Relaxed structures from a DFT study of an O vacancy near the interface of HfO2/SiO2 on Si(001)

They can include metastable forms and reference structures, such as a clean host or a free molecule. Learned potentials proposed many of the starting structures, and made any amorphous part.

A periodic cell (H8Hf66O259Si244), relaxed in HSE06:
577
Lattice="10.8885 10.8885 0 -10.8885 10.8885 0 1.0762 -0.3654 37.9438" pbc="T T T"
O -2.559 8.084 0.217
O -8.024 13.584 0.153
O 2.863 13.585 0.159
O -2.558 18.972 0.217
Si -1.42 9.24 0.271
Si -6.852 14.713 0.289
Si 4.035 14.712 0.297
Si -1.421 20.129 0.272
Si 1.601 1.704 0.415
Si 2.009 7.025 0.366
Si -6.776 9.361 0.434
Si 4.112 9.36 0.432
Si 1.599 12.591 0.419
Si 2.009 17.916 0.373
Si -3.682 6.949 0.501
Si -3.681 17.836 0.499
Si -1.708 3.543 0.624
Si -3.379 12.658 0.576
Si 7.508 12.657 0.579
Si -1.706 14.432 0.624
Si 0.249 8.115 1.546
Si 0.248 19.006 1.549
Si -8.059 10.914 1.621
Si 2.83 10.912 1.621
Si 3.025 5.43 1.713
Si -2.408 10.874 1.715
Si 8.48 10.874 1.718
Si -5.214 13.638 1.661
Si 5.674 13.637 1.666
Si 3.024 16.32 1.72
Si -2.579 5.355 1.802
Si -5.25 8.162 1.755
Si 5.638 8.161 1.752
Si -2.577 16.244 1.802
Si 0.105 2.729 1.855
Si 0.105 13.617 1.86
Si -1.097 6.759 2.993
Si -9.356 9.502 2.998
Si 1.532 9.498 2.997
Si -6.614 12.234 2.977
Si 4.274 12.232 2.98
Si -1.097 17.649 2.995
Si 1.564 4.124 3.065
Si -6.545 6.766 3.128
Si 4.343 6.763 3.123
Si -3.851 9.538 3.05
Si 7.037 9.537 3.05
Si 1.563 15.012 3.071
Si -1.101 1.257 3.19
Si -3.961 4.074 3.16
Si -1.104 12.145 3.192
Si -3.961 14.962 3.158
Si -2.536 2.671 4.434
Si 0.214 5.45 4.435
Si -2.48 8.126 4.367
Si -7.976 8.155 4.385
Si 2.913 8.152 4.381
Si -5.259 10.88 4.383
Si 5.631 10.878 4.384
Si -7.959 13.592 4.375
Si -2.54 13.56 4.435
Si 2.93 13.59 4.378
Si 0.213 16.341 4.44
Si -2.481 19.015 4.369
Si -5.245 5.43 4.536
Si -10.631 10.799 4.493
Si 0.257 10.796 4.492
Si -5.246 16.316 4.533
Si 4.254 4.039 5.8
Si -1.151 4.051 5.768
Si -3.827 6.795 5.799
Si 1.571 6.803 5.773
Si -6.601 9.505 5.758
Si -1.149 9.454 5.791
Si 4.287 9.501 5.756
Si -9.279 12.221 5.782
Si -3.907 12.212 5.777
Si 1.607 12.217 5.782
Si 6.986 12.212 5.775
Si -1.155 14.94 5.77
Si 4.256 14.928 5.802
Si -3.83 17.682 5.798
Si 1.57 17.695 5.777
Si -1.149 20.345 5.792
Si 0.216 2.686 7.127
Si 2.911 5.428 7.128
Si -5.225 8.149 7.131
Si 5.66 8.146 7.131
Si -2.525 10.841 7.105
Si 8.365 10.843 7.108
Si -5.255 13.571 7.139
Si 0.212 13.571 7.124
Si 5.643 13.574 7.136
Si 2.91 16.318 7.13
Si -2.492 5.405 7.157
Si 0.208 8.112 7.159
Si -7.936 10.865 7.157
Si 2.952 10.86 7.154
Si -2.498 16.294 7.16
Si 0.207 19.006 7.163
Si 1.568 4.068 8.484
Si -6.59 6.764 8.482
Si -1.138 6.757 8.531
Si 4.293 6.763 8.484
Si -9.315 9.487 8.495
Si -3.858 9.501 8.495
Si 1.572 9.48 8.491
Si 7.028 9.5 8.491
Si -6.575 12.218 8.527
Si -1.172 12.202 8.465
Si 4.318 12.218 8.514
Si 9.721 12.206 8.467
Si -3.892 14.924 8.491
Si 7.01 14.923 8.492
Si 1.562 14.955 8.479
Si -1.144 17.65 8.531
Si 2.949 2.735 9.841
Si -7.935 8.132 9.848
Si 0.169 10.819 9.817
Si 11.057 10.825 9.825
Si -2.546 13.542 9.842
Si 2.956 13.623 9.823
Si 5.654 16.286 9.848
Si 0.22 5.392 9.88
Si 5.64 5.394 9.854
Si -2.517 8.129 9.867
Si 2.95 8.13 9.854
Si 8.362 8.129 9.871
Si -5.194 10.856 9.869
Si 5.695 10.861 9.86
Si 8.36 13.549 9.852
Si 0.209 16.277 9.875
Si 1.558 1.33 11.081
Si 1.565 12.216 11.056
Si -1.177 4.027 11.195
Si -3.889 6.761 11.204
Si 1.587 6.769 11.22
Si 6.979 6.765 11.206
Si -6.528 9.469 11.197
Si 4.353 9.485 11.188
Si -1.208 14.917 11.178
Si 1.591 17.653 11.202
Si 4.314 4.054 11.274
Si -1.18 9.489 11.254
Si 9.703 9.491 11.253
Si -3.865 12.196 11.282
Si 7.033 12.193 11.272
Si 4.325 14.939 11.252
Si -7.92 10.912 12.393
Si 2.971 10.929 12.393
Si 0.172 13.488 12.409
Si 0.181 2.598 12.464
Si -2.523 5.417 12.549
Si 2.962 5.461 12.614
Si -5.199 8.105 12.629
Si 0.221 8.129 12.574
Si 5.668 8.123 12.622
Si 5.688 13.565 12.639
Si -2.569 16.284 12.55
Si 2.977 16.347 12.586
Si 0.211 18.997 12.551
Si -2.559 10.796 12.685
Si 8.329 10.798 12.691
Si -5.219 13.559 12.661
Si 1.546 3.989 13.743
Si -9.213 9.518 13.714
Si 1.668 9.565 13.737
Si 1.532 14.88 13.671
Si -1.159 6.776 13.926
Si -6.618 12.137 13.93
Si 9.778 12.142 13.949
Si -1.101 12.161 13.905
Si 4.285 12.16 13.916
Si -1.177 17.637 13.89
Si 7.061 14.944 13.98
Si -3.89 14.961 14.025
Si 4.243 6.875 14.053
Si -3.889 9.423 14.134
Si 6.99 9.422 14.127
Si 4.288 17.702 14.052
Si 2.63 13.378 15.044
Si 0.046 16.017 15.026
Si 0.562 0.081 15.139
Si 2.616 2.433 15.098
Si 0.048 5.147 15.069
Si 0.569 11.046 15.149
Si -2.152 2.921 15.215
Si -7.597 8.666 15.172
Si 3.273 8.74 15.217
Si -5.802 10.323 15.216
Si 5.097 10.357 15.218
Si -2.159 13.807 15.162
Si -4.967 5.654 15.305
Si 5.824 5.705 15.332
Si 8.213 7.77 15.414
Si -2.655 7.812 15.46
O 1.543 1.303 15.569
O 1.57 12.259 15.578
O -1.036 14.916 15.636
O -1.039 4.045 15.663
O -3.82 6.717 15.768
O 7.036 6.704 15.788
H 0.82 5.795 16.149
H 0.847 16.647 16.097
O 3.053 14.203 16.378
O 3.026 3.134 16.501
O -2.697 13.038 16.5
O 0.357 21.035 16.545
O 0.331 10.246 16.56
H -5.527 10.737 16.622
H 5.389 10.783 16.616
O 8.157 13.105 16.569
O 2.488 19.368 16.622
O 5.06 5.315 16.723
O 2.493 8.638 16.688
O 5.309 16.005 16.706
O -2.002 8.131 16.94
O -1.944 18.939 16.868
Si 1.294 9.358 17.537
Si 1.341 20.137 17.488
Si 2.611 14.246 17.931
O -4.389 14.416 17.87
O -0.83 16.744 17.895
Si 2.501 3.31 18.021
O -0.895 5.972 17.976
Si -3.013 13.578 17.988
O 1.072 4.098 18.052
Si 7.967 13.539 18.117
O 1.093 14.846 18.07
Si -5.605 15.446 18.129
Si -1.085 18.323 18.098
Si -1.128 7.556 18.195
O 0.322 8.27 18.222
O 6.483 14.193 18.222
Si 5.39 15.391 18.184
O 0.342 19.083 18.215
O -1.622 3.538 18.505
O 2.675 12.757 18.523
O -1.648 14.33 18.484
O -8.749 10.142 18.583
O 3.855 15.048 18.625
Si -0.37 15.352 18.609
O 2.251 1.89 18.734
O 3.833 4.025 18.668
Si -0.376 4.586 18.66
O 1.977 10.247 18.703
O -3.439 12.382 18.958
O 7.907 12.242 19.063
O -4.9 5.549 19.267
O 5.9 5.515 19.285
Si -9.015 11.439 19.535
Si 2.066 11.649 19.508
O -1.921 18.518 19.512
O -1.892 7.828 19.63
O 0.258 0.47 19.812
O 0.559 12.161 19.865
O 6.768 10.023 19.963
O -4.26 10.102 19.99
O -0.138 4.861 20.209
O -0.173 15.659 20.171
Si 7.816 11.243 20.319
Si -3.369 11.448 20.257
O -1.773 11.177 20.454
Si -4.495 5.252 20.811
Si 10.077 10.728 20.834
Si -4.506 16.118 20.801
O -8.193 11.415 20.918
O 2.93 11.53 20.86
Si -0.499 11.951 21.042
O -3.044 15.518 21.114
Si -1.694 18.841 21.074
O -0.511 19.955 21.131
O -3.066 4.623 21.155
Si -1.724 8.083 21.229
Hf -4.95 8.849 21.325
Hf 6.009 8.847 21.34
O 6.415 6.729 21.449
O 5.244 15.157 21.437
O -4.548 6.745 21.475
O -5.594 15.109 21.48
O -0.551 9.028 21.618
O -3.835 12.124 21.637
O 3.246 5.81 21.651
O 7.376 11.889 21.726
O 3.158 16.733 21.683
Hf -1.121 4.559 21.85
O 4.149 8.272 21.76
Hf -1.136 15.389 21.81
O -6.825 8.311 21.879
O -0.85 13.35 21.865
O 7.956 8.594 21.974
O -3.079 8.657 22.044
O -1.437 17.558 22.039
O -1.601 6.695 22.097
O 1.569 7.794 22.115
O -0.717 2.713 22.2
O 2.865 3.191 22.173
Si 3.884 4.43 22.204
O 2.85 14.106 22.178
Si 3.852 15.357 22.189
O 1.448 18.689 22.172
Si 3.025 7.258 22.323
O 0.168 11.23 22.331
O 10.557 11.03 22.368
Si 2.923 18.167 22.381
O 5.382 10.337 22.578
O -5.591 10.359 22.579
Hf -7.768 11.978 22.773
Hf 3.157 11.989 22.766
Hf 0.708 9.293 23.114
O 0.401 15.735 23.142
O 0.45 5.06 23.162
Hf 0.653 20.22 23.225
Hf -3.311 6.708 23.322
O -8.407 10.008 23.349
O 2.613 10.023 23.278
Hf -3.274 17.571 23.283
Hf -4.336 11.788 23.526
Hf 6.592 11.773 23.565
O -6.003 12.907 23.577
O 4.915 12.887 23.566
O 1.538 1.808 23.651
O 1.598 12.757 23.723
Hf -0.541 1.658 23.827
O 3.816 4.678 23.847
O -4.428 5.091 23.822
O 3.823 15.58 23.843
O -4.405 15.975 23.807
O 5.906 7.686 23.948
Hf -0.447 12.486 23.944
O -2.024 15.82 23.901
O -2.035 4.964 23.982
O 3.374 7.301 24.001
O -5.051 7.683 24.018
O -2.483 12.931 23.986
O 3.287 18.187 24.046
Hf 1.783 3.876 24.119
Hf -6.477 9.256 24.145
Hf 4.435 9.275 24.143
O 8.327 12.946 24.059
Hf 1.852 14.765 24.184
Hf -0.463 6.125 24.742
O 0.589 7.907 24.656
O -0.249 10.675 24.732
Hf -0.463 16.96 24.735
O 0.544 18.775 24.685
O -2.186 7.523 24.796
O 10.712 10.648 24.754
O -2.161 18.381 24.755
O -4.67 10.2 24.874
O 6.248 10.191 24.892
Hf 5.045 5.995 24.951
O -7.177 11.268 25.045
Hf -3.393 14.549 24.991
Hf 7.491 14.584 25.016
Hf 5.031 16.874 24.986
O 3.738 11.267 25.073
O 0.102 3.151 25.204
O 0.113 14.009 25.255
O 1.368 5.541 25.496
O -4.32 12.622 25.515
O 1.372 16.431 25.456
O 6.547 12.595 25.582
Hf 4.541 13.128 25.724
Hf -6.367 13.152 25.69
O 2.69 3.061 25.828
O 2.711 13.951 25.897
O -5.306 14.961 25.894
O 5.57 14.959 25.917
Hf 2.162 7.361 26.009
O -7.184 8.833 26.043
O 3.721 8.828 26.031
Hf 2.146 18.265 26.025
O -4.205 6.328 26.329
O 6.689 6.34 26.304
O 3.773 6.088 26.485
O -2.284 9.832 26.524
O 8.619 9.83 26.518
O 3.744 16.977 26.507
O -1.118 6.073 26.626
O -1.12 16.929 26.594
Hf -4.07 10.7 26.742
Hf -2.599 7.643 26.791
Hf 8.3 7.639 26.771
Hf -0.359 10.478 26.786
Hf 10.541 10.521 26.761
Hf 6.839 10.702 26.77
O 1.472 0.856 26.878
O -2.919 3.811 26.922
O 1.284 9.17 26.875
Hf -7.873 10.535 26.923
Hf 3.019 10.519 26.926
O 1.462 11.712 26.85
O -2.909 14.694 26.885
O 1.277 20.072 26.882
O -0.953 1.542 27.036
O -0.955 12.396 27.044
Hf 0.916 2.793 27.102
Hf 0.933 13.648 27.164
O -6.202 11.844 27.329
O 4.672 11.842 27.371
O -4.392 8.884 27.558
O 6.521 8.868 27.564
Hf -4.385 4.975 27.901
Hf -4.387 15.863 27.866
O -0.924 8 28.037
O -0.927 18.851 28.022
O 1.956 6.957 28.062
O 1.932 17.841 28.072
O -0.506 3.979 28.197
O -3.636 12.08 28.169
O 7.269 12.074 28.2
O -0.512 14.854 28.197
O 2.241 3.818 28.288
O 2.236 14.724 28.321
Hf -2.013 2.56 28.389
Hf -2.025 13.438 28.37
O -5.981 14.612 28.427
Hf 3.373 5.507 28.47
O 4.905 14.616 28.461
Hf 3.368 16.409 28.493
O -2.879 17.111 28.528
O -2.882 6.232 28.557
Hf -0.948 5.916 28.749
Hf -0.947 16.796 28.749
O 5.211 6.438 28.832
O -5.686 6.453 28.845
O -8.121 9.771 28.877
O 2.771 9.769 28.882
O -0.257 10.383 28.863
O 10.611 10.375 28.865
Hf 0.83 8.557 28.976
Hf 0.812 19.455 28.974
Hf -5.303 12.82 29.186
Hf 5.596 12.822 29.204
O 0.891 1.926 29.373
Hf -5.129 8.389 29.388
Hf 5.772 8.37 29.388
O 0.924 12.805 29.355
O -3.6 14.407 29.395
O 7.29 14.405 29.416
O -5.492 10.54 29.642
O 5.41 10.521 29.644
O -7.17 12.446 29.88
O 3.735 12.442 29.911
O 0.181 6.976 30.107
O 0.164 17.869 30.111
Hf 2.338 3.013 30.182
Hf 2.358 13.903 30.202
O -1.627 12.805 30.254
O 9.25 12.803 30.275
O 2.888 5.142 30.352
O 7.373 8.237 30.384
O -3.523 8.259 30.376
O 2.9 16.034 30.377
Hf -7.283 10.419 30.526
Hf 3.623 10.41 30.528
Hf 0.004 11.419 30.578
Hf 10.88 11.416 30.577
O -1.353 4.682 30.768
O -1.352 15.572 30.765
O -6.474 8.537 30.901
O 4.422 8.522 30.898
O 0.889 9.398 30.883
O 0.892 20.286 30.883
O -5.04 13.42 31.232
O 5.852 13.419 31.25
Hf -2.969 14.167 31.387
Hf 7.923 14.164 31.407
O 1.939 0.879 31.597
O 1.938 11.771 31.603
O 1.065 3.731 31.662
O 1.064 14.614 31.659
Si -3.179 8.447 31.94
Si 7.711 8.441 31.947
O 3.51 3.426 32.046
Si -0.307 4.529 31.978
Si -0.306 15.417 31.976
O -3.817 4.957 32.098
Hf 0.269 7.9 32.138
O 3.51 14.313 32.066
O -3.816 15.843 32.091
Hf 0.27 18.789 32.14
O 2.402 7.248 32.25
O -1.719 7.886 32.188
O -1.717 18.771 32.203
O -3.426 9.992 32.317
O 7.462 9.987 32.317
O -1.012 11.027 32.267
O 9.875 11.02 32.275
O 2.4 18.139 32.257
Hf 2.517 5.222 32.443
Si -6.067 13.518 32.501
Si 4.824 13.516 32.517
Hf 2.517 16.113 32.457
O 0.351 5.85 32.616
O -3.074 12.635 32.625
O 7.813 12.63 32.643
O 0.355 16.736 32.614
O -7.686 9.872 32.702
O 3.209 9.87 32.695
O -4.376 7.627 32.764
O 6.513 7.622 32.772
O 4.736 5.986 32.944
Si -2.479 11.175 32.918
Si 8.409 11.168 32.926
O -6.649 12.038 32.858
O 4.242 12.036 32.873
O 4.734 16.88 32.949
Hf -6.834 7.992 32.964
Hf 4.058 7.985 32.96
Si -8.158 11.394 32.987
Si 2.734 11.39 32.99
O -1.101 3.616 33.094
Si -4.508 5.978 33.103
Si 6.383 5.972 33.101
O -1.097 14.505 33.093
O -5.469 14.211 33.849
O 0.289 8.73 33.94
O 5.423 14.212 33.862
O 0.292 19.618 33.942
O 1.911 0.807 34.307
O 1.916 11.687 34.312
O 2.446 5.23 34.403
O 2.445 16.12 34.415
O -3.706 5.87 34.519
O -2.619 10.983 34.539
O 8.266 10.972 34.547
O -3.7 16.748 34.515
Si -0.894 14.34 34.749
Si -0.898 3.45 34.751
O 3.419 7.642 34.815
O 3.419 18.534 34.821
O 0.625 2.899 35.107
O 0.627 13.782 35.105
O 3.486 2.533 35.342
O -1.265 4.917 35.307
O -1.629 7.466 35.26
O -2.086 13.407 35.27
O 3.487 13.418 35.348
O 8.804 13.399 35.272
O -1.256 15.807 35.306
O -1.628 18.354 35.26
Si 2.45 6.473 35.431
Si -0.135 8.14 35.369
Si -5.779 13.683 35.376
Si 5.11 13.68 35.386
Si 2.45 17.366 35.439
Si -0.135 19.031 35.372
Si 1.955 1.959 35.455
Si -2.411 6.069 35.488
O -4.681 12.469 35.51
O 6.207 12.466 35.518
Si 1.956 12.842 35.458
Si -2.406 16.954 35.486
Si -3.07 12.145 35.561
Si 7.818 12.14 35.565
O 0.943 6.993 35.722
O 0.944 17.886 35.731
O -0.086 9.206 36.624
O -5.456 14.671 36.633
O 5.433 14.67 36.642
O -0.088 20.098 36.625
O 1.873 1.247 36.907
O 2.87 5.896 36.892
O 1.872 12.133 36.912
O 2.871 16.787 36.9
O -3.036 5.996 36.983
O -3.033 16.881 36.981
O -2.74 11.678 37.061
O 8.148 11.675 37.066
H -0.157 3.602 37.236
H -5.05 9.567 37.169
H 5.838 9.568 37.168
H -0.152 14.491 37.237
O -6.784 7.866 37.908
O 4.104 7.865 37.902
